Relaxed structures: I4/mcm Ta2Ni(110) on P21/c As2Se3(010)

5 cells of Ta2Ni(110) on 2 of As2Se3(010), with [1-10] along [100]; the film is strained by +0.5% and −1.4% in the plane and +0.8% along its normal. The learned potential PET-MAD placed the film on the substrate, for up to three pairs of terminations. DFT then relaxed up to 6 Å on each side of the interface, with the rest of the substrate held and the rest of the film rigid, and the same atoms of each slab alone.

The interface (40 As, 30 Ni, 60 Se and 60 Ta atoms), relaxed in r2SCAN+rVV10:
190
Lattice="-8.6126 0 0 -4.197 -12.1222 0 0 0 50.4" pbc="T T F"
Se -6.19 -1.753 7.069
Se -1.883 -1.753 7.069
Se -10.43 -7.161 7.224
Se -6.124 -7.161 7.224
As -4.65 -0.072 7.918
As -0.344 -0.072 7.918
As -8.87 -8.825 8.06
As -4.563 -8.825 8.06
Se -8.172 -4.483 8.118
Se -3.866 -4.483 8.118
Se -10.278 -10.549 9.057
Se -5.971 -10.549 9.057
As -6.758 -2.776 9.152
As -2.452 -2.776 9.152
As -6.758 -6.098 9.271
As -2.452 -6.098 9.271
Se -8.332 -1.118 9.976
Se -4.026 -1.118 9.976
Se -8.287 -7.797 10.153
Se -3.981 -7.797 10.153
Se -8.686 -4.201 12.053
Se -4.38 -4.201 12.053
Se -8.632 -10.938 12.338
Se -4.326 -10.938 12.338
As -10.194 -5.927 12.9
As -5.888 -5.927 12.9
As -10.201 -9.264 13.119
As -5.895 -9.264 13.119
Se -6.698 -1.472 13.165
Se -2.392 -1.472 13.165
Se -8.796 -7.533 14.126
Se -4.49 -7.533 14.126
As -8.103 -3.203 14.172
As -3.797 -3.203 14.172
As -12.293 -11.988 14.39
As -7.986 -11.988 14.39
Se -6.534 -4.877 14.953
Se -2.227 -4.877 14.953
Se -10.785 -10.262 15.238
Se -6.478 -10.262 15.238
Se -6.331 -1.86 17.044
Se -2.025 -1.86 17.044
Se -10.582 -7.246 17.329
Se -6.276 -7.246 17.329
As -4.823 -0.134 17.891
As -0.517 -0.134 17.891
As -9.013 -8.92 18.11
As -4.707 -8.92 18.11
Se -8.32 -4.589 18.156
Se -4.013 -4.589 18.156
Se -10.418 -10.65 19.116
Se -6.112 -10.65 19.116
As -6.914 -2.859 19.163
As -2.608 -2.859 19.163
As -6.922 -6.195 19.381
As -2.615 -6.195 19.381
Se -8.484 -1.185 19.944
Se -4.177 -1.185 19.944
Se -8.43 -7.921 20.229
Se -4.123 -7.921 20.229
Se -8.686 -4.201 22.035
Se -4.38 -4.201 22.035
Se -8.632 -10.938 22.32
Se -4.326 -10.938 22.32
As -10.194 -5.927 22.882
As -5.888 -5.927 22.882
As -10.201 -9.264 23.101
As -5.895 -9.264 23.101
Se -6.698 -1.472 23.147
Se -2.392 -1.472 23.147
Se -8.796 -7.533 24.108
Se -4.49 -7.533 24.108
As -8.103 -3.203 24.154
As -3.797 -3.203 24.154
As -12.293 -11.988 24.372
As -7.986 -11.988 24.372
Se -6.534 -4.877 24.935
Se -2.227 -4.877 24.935
Se -10.785 -10.262 25.22
Se -6.478 -10.262 25.22
Se -6.764 -2.014 27.025
Se -1.892 -2.097 27.188
As -8.825 -0.637 27.187
As -8.673 -8.162 27.671
Se -6.684 -6.835 27.707
Se -10.086 -6.423 27.761
As -5.415 -0.255 27.95
As -5.094 -8.604 27.973
Se -11.296 -11.58 29.464
Se -6.392 -9.869 29.557
Se -4.379 -5.346 29.697
Se -3.46 -8.438 29.826
Se -3.833 -0.703 29.819
Se -8.289 -3.329 29.856
As -2.676 -3.709 30.351
As -9.862 -5.622 30.46
Se -9.346 -9.275 30.763
As -6.209 -2.372 30.877
Se -1.112 -0.157 30.905
As -6.564 -6.764 31.046
Ta -4.617 -9.795 31.702
Ta -8.968 -11.579 31.89
Ta -3.334 -6.891 31.864
Ta -7.679 -4.603 32.042
Ta -4.902 -4.562 32.05
Ta -11.589 -12.017 32.085
Ta -7.179 -9.265 32.135
Ta -9.153 -2.282 32.133
Ta -3.299 -1.999 32.108
Ta -9.085 -7.114 32.238
Ta -10.489 -9.413 33.216
Ta -1.929 -4.567 33.181
Ta -6.16 -11.816 33.364
Ta -6.215 -2.144 33.46
Ta -6.172 -6.938 33.574
Ni -4.048 -8.235 33.999
Ni -3.978 -10.662 34.092
Ni -8.283 -10.575 34.142
Ni -8.383 -5.773 34.239
Ni -4.026 -5.764 34.16
Ni -8.387 -3.384 34.239
Ni -4.058 -3.334 34.157
Ni -8.384 -0.955 34.203
Ni -4.098 -0.864 34.189
Ni -8.311 -8.217 34.269
Ta -10.551 -7.011 34.915
Ta -1.923 -2.15 34.947
Ta -10.425 -11.781 34.965
Ta -6.123 -9.44 35.027
Ta -6.219 -4.536 35.001
Ta -11.858 -9.42 36.332
Ta -7.505 -11.81 36.384
Ta -4.749 -11.846 36.359
Ta -9.1 -9.418 36.384
Ta -7.543 -6.983 36.419
Ta -4.791 -7.014 36.359
Ta -9.157 -4.574 36.401
Ta -3.291 -4.551 36.354
Ta -7.592 -2.135 36.395
Ta -4.844 -2.124 36.377
Ta -10.441 -11.837 37.77
Ta -6.156 -9.412 37.77
Ta -10.484 -6.988 37.77
Ta -6.2 -4.564 37.77
Ta -1.915 -2.139 37.77
Ni -8.3 -10.623 38.577
Ni -3.995 -10.623 38.574
Ni -8.323 -8.198 38.574
Ni -4.016 -8.198 38.577
Ni -8.344 -5.774 38.577
Ni -4.038 -5.774 38.574
Ni -8.367 -3.349 38.574
Ni -4.06 -3.349 38.577
Ni -8.388 -0.925 38.577
Ni -4.082 -0.925 38.574
Ta -6.135 -11.835 39.355
Ta -10.463 -9.41 39.355
Ta -6.178 -6.986 39.355
Ta -1.894 -4.561 39.355
Ta -6.222 -2.137 39.355
Ta -11.819 -11.833 40.735
Ta -9.069 -11.839 40.733
Ta -7.535 -9.409 40.735
Ta -4.785 -9.415 40.733
Ta -9.113 -6.991 40.733
Ta -3.25 -6.984 40.735
Ta -7.578 -4.56 40.735
Ta -4.828 -4.566 40.733
Ta -9.156 -2.142 40.733
Ta -3.294 -2.135 40.735
Ta -6.138 -11.835 42.067
Ta -10.466 -9.411 42.067
Ta -6.182 -6.986 42.067
Ta -1.897 -4.562 42.067
Ta -6.226 -2.138 42.067
Ni -8.301 -10.624 42.955
Ni -3.994 -10.624 42.963
Ni -8.322 -8.2 42.963
Ni -4.016 -8.2 42.955
Ni -8.344 -5.775 42.955
Ni -4.038 -5.775 42.963
Ni -8.366 -3.351 42.963
Ni -4.06 -3.351 42.955
Ni -8.388 -0.926 42.955
Ni -4.082 -0.926 42.963
Ta -10.441 -11.835 43.415
Ta -6.157 -9.41 43.415
Ta -10.485 -6.986 43.415
Ta -6.2 -4.562 43.415
Ta -1.916 -2.137 43.415

The strained slab of I4/mcm Ta2Ni(110) alone (30 Ni and 60 Ta atoms), relaxed in r2SCAN+rVV10:
90
Lattice="-8.6126 0 0 -4.197 -12.1222 0 0 0 25.6" pbc="T T F"
Ta -11.794 -11.807 7.126
Ta -9.11 -11.817 7.126
Ta -7.51 -9.382 7.126
Ta -4.825 -9.393 7.126
Ta -9.153 -6.968 7.126
Ta -3.225 -6.958 7.126
Ta -7.554 -4.534 7.125
Ta -4.869 -4.544 7.126
Ta -9.197 -2.119 7.126
Ta -3.269 -2.109 7.126
Ta -6.146 -11.812 8.161
Ta -10.473 -9.387 8.161
Ta -6.189 -6.963 8.161
Ta -1.905 -4.539 8.161
Ta -6.233 -2.114 8.161
Ni -8.31 -10.6 9.2
Ni -4.003 -10.6 9.209
Ni -8.331 -8.175 9.209
Ni -4.025 -8.175 9.2
Ni -8.353 -5.751 9.2
Ni -4.047 -5.751 9.209
Ni -8.375 -3.326 9.209
Ni -4.069 -3.326 9.2
Ni -8.397 -0.902 9.2
Ni -4.091 -0.902 9.209
Ta -10.452 -11.812 9.944
Ta -6.168 -9.387 9.944
Ta -10.496 -6.963 9.944
Ta -6.211 -4.539 9.944
Ta -1.927 -2.114 9.944
Ta -7.519 -11.808 11.375
Ta -4.773 -11.816 11.374
Ta -11.847 -9.384 11.375
Ta -9.101 -9.391 11.374
Ta -7.562 -6.959 11.375
Ta -4.817 -6.967 11.374
Ta -9.145 -4.542 11.374
Ta -3.278 -4.535 11.375
Ta -7.606 -2.11 11.375
Ta -4.861 -2.118 11.374
Ta -10.451 -11.813 12.763
Ta -6.167 -9.389 12.763
Ta -10.495 -6.964 12.763
Ta -6.21 -4.54 12.763
Ta -1.926 -2.115 12.763
Ni -8.311 -10.599 13.57
Ni -4.005 -10.599 13.567
Ni -8.333 -8.174 13.567
Ni -4.026 -8.174 13.57
Ni -8.354 -5.75 13.57
Ni -4.049 -5.75 13.567
Ni -8.377 -3.325 13.567
Ni -4.07 -3.325 13.57
Ni -8.398 -0.901 13.57
Ni -4.093 -0.901 13.567
Ta -6.145 -11.811 14.348
Ta -10.473 -9.386 14.348
Ta -6.189 -6.962 14.348
Ta -1.904 -4.537 14.348
Ta -6.232 -2.113 14.348
Ta -11.829 -11.809 15.728
Ta -9.079 -11.816 15.726
Ta -7.545 -9.385 15.728
Ta -4.795 -9.391 15.726
Ta -9.123 -6.967 15.726
Ta -3.261 -6.96 15.728
Ta -7.589 -4.536 15.728
Ta -4.839 -4.542 15.726
Ta -9.167 -2.118 15.726
Ta -3.304 -2.111 15.728
Ta -6.149 -11.811 17.06
Ta -10.477 -9.387 17.06
Ta -6.192 -6.963 17.06
Ta -1.908 -4.538 17.06
Ta -6.236 -2.114 17.06
Ni -8.311 -10.6 17.948
Ni -4.027 -8.176 17.948
Ni -8.355 -5.751 17.948
Ni -4.07 -3.327 17.948
Ni -8.399 -0.902 17.948
Ni -4.005 -10.6 17.956
Ni -8.333 -8.176 17.956
Ni -4.048 -5.751 17.956
Ni -8.376 -3.327 17.956
Ni -4.092 -0.902 17.956
Ta -10.451 -11.811 18.408
Ta -6.167 -9.386 18.408
Ta -10.495 -6.962 18.408
Ta -6.211 -4.538 18.408
Ta -1.926 -2.113 18.408

The interface (40 As, 30 Ni, 60 Se and 60 Ta atoms), relaxed in r2SCAN+rVV10:
190
Lattice="-8.6126 0 0 -4.197 -12.1222 0 0 0 50.4" pbc="T T F"
Se -6.19 -1.753 7.162
Se -1.883 -1.753 7.162
Se -10.43 -7.161 7.317
Se -6.124 -7.161 7.317
As -4.65 -0.072 8.011
As -0.344 -0.072 8.011
As -8.87 -8.825 8.153
As -4.563 -8.825 8.153
Se -8.172 -4.483 8.21
Se -3.866 -4.483 8.21
Se -10.278 -10.549 9.15
Se -5.971 -10.549 9.15
As -6.758 -2.776 9.245
As -2.452 -2.776 9.245
As -6.758 -6.098 9.364
As -2.452 -6.098 9.364
Se -8.332 -1.118 10.069
Se -4.026 -1.118 10.069
Se -8.287 -7.797 10.246
Se -3.981 -7.797 10.246
Se -8.686 -4.201 12.146
Se -4.38 -4.201 12.146
Se -8.632 -10.938 12.431
Se -4.326 -10.938 12.431
As -10.194 -5.927 12.993
As -5.888 -5.927 12.993
As -10.201 -9.264 13.212
As -5.895 -9.264 13.212
Se -6.698 -1.472 13.258
Se -2.392 -1.472 13.258
Se -8.796 -7.533 14.219
Se -4.49 -7.533 14.219
As -8.103 -3.203 14.265
As -3.797 -3.203 14.265
As -12.293 -11.988 14.483
As -7.986 -11.988 14.483
Se -6.534 -4.877 15.046
Se -2.227 -4.877 15.046
Se -10.785 -10.262 15.331
Se -6.478 -10.262 15.331
Se -6.331 -1.86 17.137
Se -2.025 -1.86 17.137
Se -10.582 -7.246 17.422
Se -6.276 -7.246 17.422
As -4.823 -0.134 17.984
As -0.517 -0.134 17.984
As -9.013 -8.92 18.203
As -4.707 -8.92 18.203
Se -8.32 -4.589 18.249
Se -4.013 -4.589 18.249
Se -10.418 -10.65 19.209
Se -6.112 -10.65 19.209
As -6.914 -2.859 19.256
As -2.608 -2.859 19.256
As -6.922 -6.195 19.474
As -2.615 -6.195 19.474
Se -8.484 -1.185 20.037
Se -4.177 -1.185 20.037
Se -8.43 -7.921 20.322
Se -4.123 -7.921 20.322
Se -8.686 -4.201 22.128
Se -4.38 -4.201 22.128
Se -8.632 -10.938 22.413
Se -4.326 -10.938 22.413
As -10.194 -5.927 22.975
As -5.888 -5.927 22.975
As -10.201 -9.264 23.194
As -5.895 -9.264 23.194
Se -6.698 -1.472 23.24
Se -2.392 -1.472 23.24
Se -8.796 -7.533 24.2
Se -4.49 -7.533 24.2
As -8.103 -3.203 24.247
As -3.797 -3.203 24.247
As -12.293 -11.988 24.465
As -7.986 -11.988 24.465
Se -6.534 -4.877 25.028
Se -2.227 -4.877 25.028
Se -10.785 -10.262 25.313
Se -6.478 -10.262 25.313
Se -7.073 -1.256 27.004
As -8.738 -8.757 27.13
As -4.815 -1.135 27.707
Se -10.516 -7.295 27.759
Se -6.927 -7.327 27.839
As -12.569 -11.507 28.109
Se -8.809 -10.74 28.799
Se -1.424 -0.936 28.807
As -5.32 -8.72 28.986
Se -9.593 -5.433 29.004
Se -5.119 -3.226 28.994
Se -7.215 -0.077 30.253
Se -11.394 -8.693 30.521
As -3.907 -5.731 30.642
As -8.125 -3.278 30.647
As -6.343 -5.739 30.668
As -2.012 -3.256 30.714
Se -5.948 -10.578 30.896
Se -8.464 -8.17 30.863
Se -4.281 -0.871 30.941
Ta -9.57 -10.58 31.425
Ta -0.825 -0.863 31.501
Ta -5.11 -8.168 31.643
Ta -9.39 -5.748 31.609
Ta -5.141 -3.281 31.608
Ni -2.912 -7.004 32.382
Ni -2.975 -4.527 32.408
Ni -11.561 -11.784 32.549
Ni -7.246 -11.785 32.489
Ni -7.283 -9.402 32.475
Ni -7.231 -6.942 32.483
Ni -7.281 -4.513 32.464
Ni -7.306 -2.065 32.485
Ni -2.973 -2.077 32.52
Ni -11.567 -9.392 32.648
Ta -5.102 -5.734 33.321
Ta -9.456 -3.316 33.319
Ta -5.102 -10.578 33.406
Ta -9.399 -8.175 33.362
Ta -5.199 -0.864 33.386
Ta -2.195 -5.739 34.642
Ta -10.782 -10.59 34.735
Ta -8.006 -10.588 34.701
Ta -6.499 -8.152 34.698
Ta -3.741 -8.143 34.711
Ta -8.047 -5.724 34.681
Ta -6.513 -3.299 34.676
Ta -3.758 -3.316 34.686
Ta -8.106 -0.895 34.703
Ta -2.249 -0.877 34.694
Ta -5.085 -10.58 36.127
Ta -9.414 -8.151 36.103
Ta -5.124 -5.729 36.081
Ta -9.453 -3.313 36.082
Ta -5.176 -0.886 36.118
Ni -11.533 -11.792 36.9
Ni -7.226 -11.792 36.902
Ni -11.554 -9.368 36.902
Ni -7.248 -9.368 36.9
Ni -7.269 -6.943 36.902
Ni -2.964 -6.943 36.9
Ni -7.292 -4.519 36.9
Ni -2.985 -4.519 36.902
Ni -7.313 -2.095 36.902
Ni -3.008 -2.094 36.9
Ta -9.388 -10.581 37.706
Ta -5.104 -8.157 37.706
Ta -9.432 -5.732 37.706
Ta -5.147 -3.308 37.706
Ta -0.863 -0.883 37.706
Ta -6.451 -10.579 39.055
Ta -3.718 -10.583 39.056
Ta -10.779 -8.154 39.055
Ta -8.046 -8.159 39.056
Ta -6.495 -5.73 39.055
Ta -3.761 -5.734 39.056
Ta -8.089 -3.31 39.056
Ta -2.21 -3.305 39.055
Ta -6.539 -0.881 39.055
Ta -3.805 -0.886 39.056
Ta -9.389 -10.581 40.493
Ta -5.104 -8.156 40.493
Ta -9.432 -5.732 40.493
Ta -5.148 -3.308 40.493
Ta -0.864 -0.883 40.493
Ni -11.531 -11.793 41.219
Ni -7.225 -11.793 41.216
Ni -11.553 -9.369 41.216
Ni -7.247 -9.368 41.219
Ni -7.268 -6.944 41.216
Ni -2.962 -6.944 41.219
Ni -7.29 -4.519 41.219
Ni -2.984 -4.52 41.216
Ni -7.312 -2.095 41.216
Ni -3.006 -2.095 41.219
Ta -5.081 -10.581 42.255
Ta -9.409 -8.156 42.255
Ta -5.125 -5.732 42.255
Ta -9.453 -3.307 42.255
Ta -5.168 -0.883 42.255
Ta -10.71 -10.577 43.272
Ta -8.067 -10.584 43.272
Ta -6.426 -8.153 43.272
Ta -3.782 -8.159 43.272
Ta -8.111 -5.735 43.272
Ta -2.142 -5.728 43.272
Ta -6.47 -3.304 43.272
Ta -3.826 -3.31 43.272
Ta -8.154 -0.886 43.272
Ta -2.185 -0.879 43.272

The strained slab of I4/mcm Ta2Ni(110) alone (30 Ni and 60 Ta atoms), relaxed in r2SCAN+rVV10:
90
Lattice="-8.6126 0 0 -4.197 -12.1222 0 0 0 25.6" pbc="T T F"
Ta -9.38 -10.565 7.112
Ta -5.096 -8.141 7.112
Ta -9.424 -5.716 7.112
Ta -5.139 -3.292 7.112
Ta -0.855 -0.867 7.112
Ni -11.523 -11.777 7.615
Ni -7.216 -11.777 7.601
Ni -11.544 -9.353 7.601
Ni -7.238 -9.353 7.614
Ni -7.26 -6.928 7.601
Ni -2.954 -6.928 7.615
Ni -7.282 -4.504 7.615
Ni -2.976 -4.504 7.601
Ni -7.304 -2.08 7.601
Ni -2.997 -2.079 7.614
Ta -5.074 -10.565 8.499
Ta -9.402 -8.14 8.499
Ta -5.118 -5.716 8.499
Ta -9.446 -3.292 8.499
Ta -5.162 -0.867 8.499
Ta -10.752 -10.561 9.828
Ta -8.008 -10.57 9.828
Ta -6.468 -8.136 9.828
Ta -3.724 -8.145 9.828
Ta -8.052 -5.721 9.828
Ta -2.184 -5.712 9.828
Ta -6.512 -3.287 9.828
Ta -3.768 -3.296 9.828
Ta -8.096 -0.872 9.828
Ta -2.227 -0.863 9.828
Ta -5.074 -10.565 11.247
Ta -9.402 -8.141 11.247
Ta -5.118 -5.716 11.247
Ta -9.446 -3.292 11.247
Ta -5.162 -0.867 11.247
Ni -11.523 -11.777 12.035
Ni -7.216 -11.777 12.037
Ni -11.544 -9.353 12.037
Ni -7.239 -9.352 12.035
Ni -7.26 -6.928 12.037
Ni -2.954 -6.928 12.035
Ni -7.282 -4.504 12.035
Ni -2.975 -4.504 12.037
Ni -7.303 -2.079 12.037
Ni -2.998 -2.079 12.035
Ta -9.378 -10.566 12.841
Ta -5.094 -8.141 12.841
Ta -9.422 -5.717 12.841
Ta -5.137 -3.292 12.841
Ta -0.853 -0.868 12.841
Ta -6.441 -10.564 14.19
Ta -3.708 -10.568 14.191
Ta -10.769 -8.139 14.19
Ta -8.036 -8.144 14.191
Ta -6.485 -5.715 14.19
Ta -3.752 -5.719 14.191
Ta -8.08 -3.295 14.191
Ta -2.2 -3.29 14.19
Ta -6.529 -0.866 14.19
Ta -3.795 -0.87 14.191
Ta -9.379 -10.566 15.629
Ta -5.095 -8.141 15.629
Ta -9.423 -5.717 15.629
Ta -5.138 -3.292 15.629
Ta -0.854 -0.868 15.629
Ni -11.521 -11.777 16.355
Ni -7.215 -11.778 16.352
Ni -11.543 -9.354 16.352
Ni -7.237 -9.353 16.355
Ni -7.258 -6.929 16.352
Ni -2.952 -6.929 16.355
Ni -7.28 -4.504 16.355
Ni -2.974 -4.505 16.352
Ni -7.302 -2.08 16.352
Ni -2.996 -2.08 16.355
Ta -5.071 -10.566 17.39
Ta -9.399 -8.141 17.39
Ta -5.115 -5.717 17.39
Ta -9.443 -3.292 17.39
Ta -5.158 -0.868 17.39
Ta -10.7 -10.562 18.407
Ta -8.057 -10.569 18.407
Ta -6.416 -8.138 18.407
Ta -3.772 -8.144 18.407
Ta -8.101 -5.72 18.407
Ta -2.132 -5.713 18.407
Ta -6.46 -3.289 18.407
Ta -3.816 -3.295 18.407
Ta -8.144 -0.871 18.407
Ta -2.175 -0.864 18.407

The interface (40 As, 30 Ni, 60 Se and 60 Ta atoms), relaxed in r2SCAN+rVV10:
190
Lattice="-8.6126 0 0 -4.197 -12.1222 0 0 0 50.4" pbc="T T F"
Se -6.19 -1.753 6.646
Se -1.883 -1.753 6.646
Se -10.43 -7.161 6.801
Se -6.124 -7.161 6.801
As -4.65 -0.072 7.495
As -0.344 -0.072 7.495
As -8.87 -8.825 7.637
As -4.563 -8.825 7.637
Se -8.172 -4.483 7.694
Se -3.866 -4.483 7.694
Se -10.278 -10.549 8.634
Se -5.971 -10.549 8.634
As -6.758 -2.776 8.729
As -2.452 -2.776 8.729
As -6.758 -6.098 8.847
As -2.452 -6.098 8.847
Se -8.332 -1.118 9.553
Se -4.026 -1.118 9.553
Se -8.287 -7.797 9.73
Se -3.981 -7.797 9.73
Se -8.686 -4.201 11.63
Se -4.38 -4.201 11.63
Se -8.632 -10.938 11.914
Se -4.326 -10.938 11.914
As -10.194 -5.927 12.477
As -5.888 -5.927 12.477
As -10.201 -9.264 12.695
As -5.895 -9.264 12.695
Se -6.698 -1.472 12.742
Se -2.392 -1.472 12.742
Se -8.796 -7.533 13.702
Se -4.49 -7.533 13.702
As -8.103 -3.203 13.748
As -3.797 -3.203 13.748
As -12.293 -11.988 13.967
As -7.986 -11.988 13.967
Se -6.534 -4.877 14.529
Se -2.227 -4.877 14.529
Se -10.785 -10.262 14.814
Se -6.478 -10.262 14.814
Se -6.331 -1.86 16.62
Se -2.025 -1.86 16.62
Se -10.582 -7.246 16.905
Se -6.276 -7.246 16.905
As -4.823 -0.134 17.468
As -0.517 -0.134 17.468
As -9.013 -8.92 17.686
As -4.707 -8.92 17.686
Se -8.32 -4.589 17.733
Se -4.013 -4.589 17.733
Se -10.418 -10.65 18.693
Se -6.112 -10.65 18.693
As -6.914 -2.859 18.739
As -2.608 -2.859 18.739
As -6.922 -6.195 18.958
As -2.615 -6.195 18.958
Se -8.484 -1.185 19.52
Se -4.177 -1.185 19.52
Se -8.43 -7.921 19.805
Se -4.123 -7.921 19.805
Se -8.686 -4.201 21.611
Se -4.38 -4.201 21.611
Se -8.632 -10.938 21.896
Se -4.326 -10.938 21.896
As -10.194 -5.927 22.459
As -5.888 -5.927 22.459
As -10.201 -9.264 22.677
As -5.895 -9.264 22.677
Se -6.698 -1.472 22.724
Se -2.392 -1.472 22.724
Se -8.796 -7.533 23.684
Se -4.49 -7.533 23.684
As -8.103 -3.203 23.73
As -3.797 -3.203 23.73
As -12.293 -11.988 23.949
As -7.986 -11.988 23.949
Se -6.534 -4.877 24.511
Se -2.227 -4.877 24.511
Se -10.785 -10.262 24.796
Se -6.478 -10.262 24.796
Se -1.722 -1.472 26.603
Se -6.801 -0.947 26.853
Se -10.801 -8.011 27.17
Se -5.057 -6.273 27.416
As -4.468 -8.529 27.64
As -0.35 -0.055 27.596
As -9.27 -12.013 28.122
As -9.183 -9.488 28.219
Se -8.346 -6.003 28.262
Se -3.994 -3.179 28.421
As -6.356 -5.824 29.571
As -1.94 -3.548 29.607
As -6.04 -3.303 29.638
As -10.305 -6.059 29.676
Se -10.699 -10.722 29.776
Se -6.769 -10.76 29.958
Se -8.662 -1.08 30.243
Se -4.317 -8.276 30.266
Ni -5.855 -7.032 31.506
Se -3.819 -1.148 31.541
Ni -5.63 -11.947 31.643
Ni -5.659 -9.547 31.631
Se -8.039 -8.231 31.559
Ni -1.575 -2.297 31.603
Ni -10.11 -11.926 31.735
Ni -10.098 -7.056 31.736
Ni -10.161 -4.69 31.681
Ni -5.868 -4.663 31.668
Ni -5.871 -2.316 31.727
Ni -10.131 -9.555 31.774
Ta -7.825 -10.753 32.396
Ta -3.662 -3.612 32.533
Ta -3.61 -8.224 32.635
Ta -7.992 -5.754 32.59
Ta -7.984 -1.107 32.631
Ta -10.841 -10.753 33.915
Ta -4.995 -10.741 33.879
Ta -6.501 -8.324 33.875
Ta -5.064 -5.904 33.887
Ta -2.263 -5.899 33.923
Ta -6.606 -3.475 33.91
Ta -9.397 -3.437 33.899
Ta -2.278 -1.04 33.889
Ta -9.342 -8.322 33.972
Ta -5.112 -1.044 33.959
Ta -7.907 -10.746 35.208
Ta -3.635 -8.326 35.335
Ta -7.961 -5.903 35.285
Ta -3.681 -3.474 35.264
Ta -8.005 -1.041 35.345
Ni -10.045 -11.95 36.103
Ni -5.769 -11.954 36.075
Ni -10.071 -9.541 36.099
Ni -5.788 -9.534 36.077
Ni -10.103 -7.106 36.106
Ni -5.801 -7.111 36.086
Ni -10.127 -4.681 36.095
Ni -5.819 -4.687 36.099
Ni -5.836 -2.265 36.097
Ni -1.545 -2.257 36.091
Ta -12.223 -10.746 36.893
Ta -7.938 -8.321 36.893
Ta -3.654 -5.897 36.893
Ta -7.982 -3.472 36.893
Ta -3.697 -1.048 36.893
Ta -9.293 -10.745 38.285
Ta -6.543 -10.748 38.285
Ta -10.871 -8.323 38.285
Ta -5.008 -8.321 38.285
Ta -9.337 -5.896 38.285
Ta -6.587 -5.899 38.285
Ta -5.052 -3.472 38.285
Ta -2.302 -3.475 38.285
Ta -6.63 -1.05 38.285
Ta -0.768 -1.048 38.285
Ta -12.222 -10.745 39.635
Ta -7.937 -8.321 39.635
Ta -3.653 -5.896 39.635
Ta -7.981 -3.472 39.635
Ta -3.696 -1.047 39.635
Ni -10.06 -11.959 40.48
Ni -5.753 -11.958 40.482
Ni -10.081 -9.533 40.482
Ni -5.776 -9.534 40.48
Ni -10.104 -7.11 40.48
Ni -5.797 -7.109 40.482
Ni -10.125 -4.684 40.482
Ni -5.819 -4.685 40.48
Ni -5.841 -2.26 40.482
Ni -1.535 -2.261 40.48
Ta -7.919 -10.745 41.235
Ta -3.634 -8.321 41.235
Ta -7.962 -5.897 41.235
Ta -3.678 -3.472 41.235
Ta -8.006 -1.048 41.235
Ta -10.831 -10.748 42.652
Ta -5.007 -10.744 42.655
Ta -9.335 -8.32 42.655
Ta -6.546 -8.324 42.652
Ta -5.051 -5.895 42.655
Ta -2.262 -5.9 42.652
Ta -9.379 -3.471 42.655
Ta -6.59 -3.475 42.652
Ta -2.306 -1.051 42.652
Ta -5.094 -1.047 42.655
Ta -7.921 -10.747 43.789
Ta -3.636 -8.322 43.789
Ta -7.965 -5.898 43.789
Ta -3.68 -3.473 43.789
Ta -8.008 -1.049 43.789

The strained slab of I4/mcm Ta2Ni(110) alone (30 Ni and 60 Ta atoms), relaxed in r2SCAN+rVV10:
90
Lattice="-8.6126 0 0 -4.197 -12.1222 0 0 0 25.6" pbc="T T F"
Ni -10.08 -11.953 6.8
Ni -5.771 -11.953 6.808
Ni -10.1 -9.529 6.807
Ni -5.795 -9.528 6.8
Ni -10.123 -7.104 6.8
Ni -5.815 -7.104 6.807
Ni -10.143 -4.68 6.807
Ni -5.839 -4.679 6.799
Ni -5.858 -2.255 6.807
Ni -1.555 -2.255 6.8
Ta -7.936 -10.744 7.598
Ta -3.652 -8.318 7.598
Ta -7.98 -5.894 7.598
Ta -3.695 -3.471 7.598
Ta -8.024 -1.047 7.598
Ta -10.87 -10.748 8.91
Ta -5.002 -10.737 8.91
Ta -9.331 -8.312 8.91
Ta -6.585 -8.323 8.91
Ta -5.046 -5.888 8.91
Ta -2.301 -5.899 8.91
Ta -9.374 -3.463 8.91
Ta -6.629 -3.474 8.91
Ta -5.09 -1.039 8.91
Ta -2.344 -1.05 8.91
Ta -7.936 -10.742 10.288
Ta -3.651 -8.318 10.288
Ta -7.979 -5.894 10.288
Ta -3.695 -3.469 10.288
Ta -8.023 -1.045 10.288
Ni -10.078 -11.955 11.085
Ni -5.772 -11.955 11.076
Ni -10.1 -9.53 11.076
Ni -5.794 -9.53 11.085
Ni -10.122 -7.106 11.085
Ni -5.815 -7.106 11.076
Ni -10.143 -4.681 11.076
Ni -5.837 -4.681 11.085
Ni -5.859 -2.257 11.076
Ni -1.553 -2.257 11.085
Ta -12.242 -10.742 11.883
Ta -7.957 -8.318 11.883
Ta -3.673 -5.893 11.883
Ta -8.001 -3.469 11.883
Ta -3.717 -1.044 11.883
Ta -9.312 -10.742 13.275
Ta -6.562 -10.744 13.275
Ta -10.89 -8.32 13.275
Ta -5.028 -8.318 13.275
Ta -9.356 -5.893 13.275
Ta -6.606 -5.896 13.275
Ta -5.072 -3.469 13.275
Ta -2.322 -3.471 13.275
Ta -6.65 -1.047 13.275
Ta -0.787 -1.044 13.275
Ta -12.241 -10.742 14.624
Ta -7.957 -8.317 14.624
Ta -3.672 -5.893 14.624
Ta -8 -3.468 14.624
Ta -3.716 -1.044 14.624
Ni -10.08 -11.955 15.469
Ni -5.773 -11.954 15.472
Ni -10.101 -9.53 15.472
Ni -5.795 -9.531 15.469
Ni -10.123 -7.106 15.469
Ni -5.816 -7.105 15.472
Ni -10.144 -4.681 15.472
Ni -5.839 -4.682 15.469
Ni -5.86 -2.256 15.472
Ni -1.554 -2.257 15.469
Ta -7.938 -10.742 16.225
Ta -3.654 -8.318 16.225
Ta -7.982 -5.893 16.225
Ta -3.697 -3.469 16.225
Ta -8.025 -1.044 16.225
Ta -10.85 -10.745 17.642
Ta -5.026 -10.741 17.645
Ta -9.354 -8.316 17.645
Ta -6.566 -8.321 17.642
Ta -5.07 -5.892 17.645
Ta -2.281 -5.896 17.642
Ta -9.398 -3.468 17.645
Ta -6.61 -3.472 17.642
Ta -5.114 -1.043 17.645
Ta -2.325 -1.047 17.642
Ta -7.94 -10.743 18.778
Ta -3.656 -8.319 18.778
Ta -7.984 -5.894 18.778
Ta -3.699 -3.47 18.778
Ta -8.028 -1.046 18.778
